Relaxed structures: In0.75Al0.25P0.9375Sb0.0625/Cd0.375Mg0.625S on In0.75Al0.25P0.9375Sb0.0625(110)

Each layer is strained to the substrate's lattice, and an alloy is one quasirandom cell.

Bulk In0.75Al0.25P0.9375Sb0.0625, strained in its (110) plane (4 Al, 12 In, 15 P and 1 Sb atoms), relaxed in r2SCAN+rVV10:
32
Lattice="8.2321 0 0 0 11.642 0 0 0 8.2095" pbc="T T T"
P 2.07 10.07 0.929
P 2.181 4.438 1.024
P 6.062 4.458 1.015
In 0.038 5.804 1.002
Al 4.088 5.817 1.009
P 6.171 10.16 1.024
In 0.026 11.616 1.01
In 4.094 11.604 1.012
In 6.124 8.579 2.977
P 0.022 1.526 3.051
In 6.111 2.942 3.098
In 2.102 2.973 3.074
P 4.085 7.065 3.062
P 0.031 7.259 3.065
In 2.115 8.707 3.096
P 4.07 1.378 3.156
In 0.158 0.088 5.147
Al 3.958 0.08 5.149
P 2.158 4.463 5.13
P 6.067 4.488 5.143
Al 4.095 5.838 5.147
Sb 6.087 10.254 5.123
In 0.012 5.845 5.152
P 2.173 10.154 5.239
P 4.084 1.402 7.109
P 0.015 1.551 7.212
In 6.113 2.944 7.166
In 2.106 2.976 7.185
P 3.994 7.159 7.199
P 0.13 7.351 7.193
Al 2.112 8.7 7.181
In 6.133 8.584 7.274

Bulk Cd0.375Mg0.625S, strained in its (110) plane (6 Cd, 10 Mg and 16 S atoms), relaxed in r2SCAN+rVV10:
32
Lattice="8.2321 0 0 0 11.642 0 0 0 7.9751" pbc="T T T"
S 6.165 4.29 0.997
S 2.061 4.378 0.997
Cd 8.205 5.824 0.997
Cd 4.136 5.853 0.997
S 6.099 10.136 0.997
S 2.117 10.175 0.997
Mg 4.126 11.617 0.997
Cd 8.207 11.584 0.997
S 4.185 1.394 3
Cd 2.077 2.835 3.012
Mg 6.159 2.887 3.013
S 8.23 7.406 2.992
Mg 2.066 8.747 3.003
Mg 6.17 8.739 3.014
S 8.168 1.454 3.054
S 4.121 7.361 3.054
S 2.124 4.443 4.984
S 6.107 4.359 4.984
Mg 4.137 5.85 4.985
Cd 8.214 5.814 4.985
S 2.058 10.22 4.984
S 6.178 10.202 4.984
Mg 4.126 11.582 4.984
Mg 8.226 11.584 4.984
S 8.168 1.453 6.915
S 4.121 7.361 6.915
S 4.185 1.394 6.97
Cd 2.077 2.835 6.956
Mg 6.159 2.887 6.955
S 8.231 7.406 6.977
Mg 2.067 8.748 6.967
Mg 6.171 8.739 6.955

A superlattice of the two layers (8 Al, 12 Cd, 24 In, 20 Mg, 30 P, 32 S and 2 Sb atoms), relaxed in r2SCAN:
128
Lattice="8.2321 0 0 0 11.642 0 0 0 32.3692" pbc="T T T"
P 6.169 10.2 0.865
P 6.046 4.447 0.95
P 2.175 4.512 0.957
P 2.06 10.2 0.985
In 8.223 0.001 1.124
Al 4.124 5.84 1.063
In 8.216 5.785 1.078
In 4.122 11.629 1.139
In 6.12 8.686 2.878
In 2.107 3.107 3.048
P 0.03 7.365 3.041
P 0.017 1.66 3.052
In 6.107 3.071 3.104
P 4.088 7.159 3.058
In 2.121 8.818 3.107
P 4.073 1.507 3.185
In 0.153 0.183 5.13
P 2.158 4.573 5.126
Al 4.096 5.95 5.144
In 0.012 5.962 5.143
Sb 6.081 10.342 5.062
Al 3.958 0.184 5.16
P 6.068 4.605 5.153
P 2.175 10.257 5.256
P 4.088 1.506 7.114
P 0.013 1.649 7.193
In 6.117 3.048 7.164
In 2.103 3.077 7.177
P 3.994 7.276 7.184
P 0.129 7.467 7.186
In 6.133 8.705 7.248
Al 2.111 8.811 7.19
P 2.068 10.179 9.146
In 0.022 0.08 9.204
In 4.096 0.066 9.226
P 2.178 4.551 9.222
P 6.06 4.567 9.22
In 0.032 5.916 9.201
Al 4.089 5.927 9.186
P 6.17 10.26 9.234
P 0.02 1.649 11.229
P 4.089 7.169 11.229
In 6.127 8.69 11.209
In 2.103 3.09 11.277
In 6.11 3.062 11.309
P 0.029 7.357 11.275
In 2.114 8.806 11.305
P 4.071 1.494 11.362
In 0.165 0.209 13.312
Al 4.094 5.951 13.3
Al 3.947 0.218 13.365
P 2.16 4.567 13.356
P 6.066 4.593 13.379
In 0.015 5.957 13.373
P 2.17 10.279 13.429
Sb 6.086 10.393 13.354
In 6.109 2.928 15.302
In 2.108 2.998 15.346
P 3.985 7.322 15.252
Al 2.103 8.798 15.335
P 4.073 1.425 15.381
P 0.022 1.597 15.416
P 0.146 7.442 15.42
In 6.153 8.646 15.446
Cd 4.108 5.872 17.329
S 2.124 10.017 17.315
Cd 8.231 11.588 17.322
Cd 0.012 5.835 17.362
Mg 4.119 11.528 17.388
S 2.074 4.32 17.493
S 6.162 4.295 17.476
S 6.121 10.094 17.544
S 4.186 1.274 19.414
Mg 6.161 2.771 19.423
Mg 2.074 8.628 19.408
S 8.164 1.329 19.497
Cd 2.071 2.703 19.453
S 4.122 7.266 19.493
S 8.228 7.324 19.453
Mg 6.163 8.634 19.508
S 6.102 4.235 21.406
S 2.123 4.336 21.407
Mg 4.136 5.733 21.408
Cd 8.205 5.705 21.417
S 2.068 10.124 21.375
Mg 4.134 11.491 21.412
Mg 8.224 11.479 21.425
S 6.174 10.108 21.453
S 4.185 1.285 23.401
S 8.173 1.343 23.356
Cd 2.08 2.735 23.382
Mg 6.16 2.769 23.382
S 4.12 7.238 23.354
S 8.231 7.315 23.403
Mg 2.08 8.644 23.362
Mg 6.155 8.629 23.398
S 6.171 4.18 25.392
S 2.06 4.277 25.398
Cd 4.14 5.748 25.436
Cd 8.207 5.731 25.397
S 6.095 10.034 25.392
S 2.126 10.053 25.382
Mg 4.124 11.497 25.392
Cd 8.215 11.469 25.411
S 4.186 1.27 27.394
Cd 2.079 2.714 27.399
Mg 6.159 2.756 27.39
S 8.229 7.326 27.387
Mg 2.079 8.648 27.399
Mg 6.155 8.639 27.386
S 8.169 1.326 27.48
S 4.122 7.25 27.519
S 2.121 4.346 29.34
S 6.105 4.251 29.338
Cd 8.21 5.7 29.35
S 6.17 10.096 29.342
Mg 4.132 5.717 29.441
S 2.07 10.104 29.387
Mg 4.128 11.484 29.393
Mg 8.227 11.477 29.426
S 4.174 1.365 31.33
S 8.184 1.409 31.331
Mg 6.161 8.637 31.3
Mg 6.154 2.845 31.355
Cd 2.082 2.865 31.431
S 8.227 7.291 31.362
Mg 2.073 8.642 31.375
S 4.124 7.17 31.493
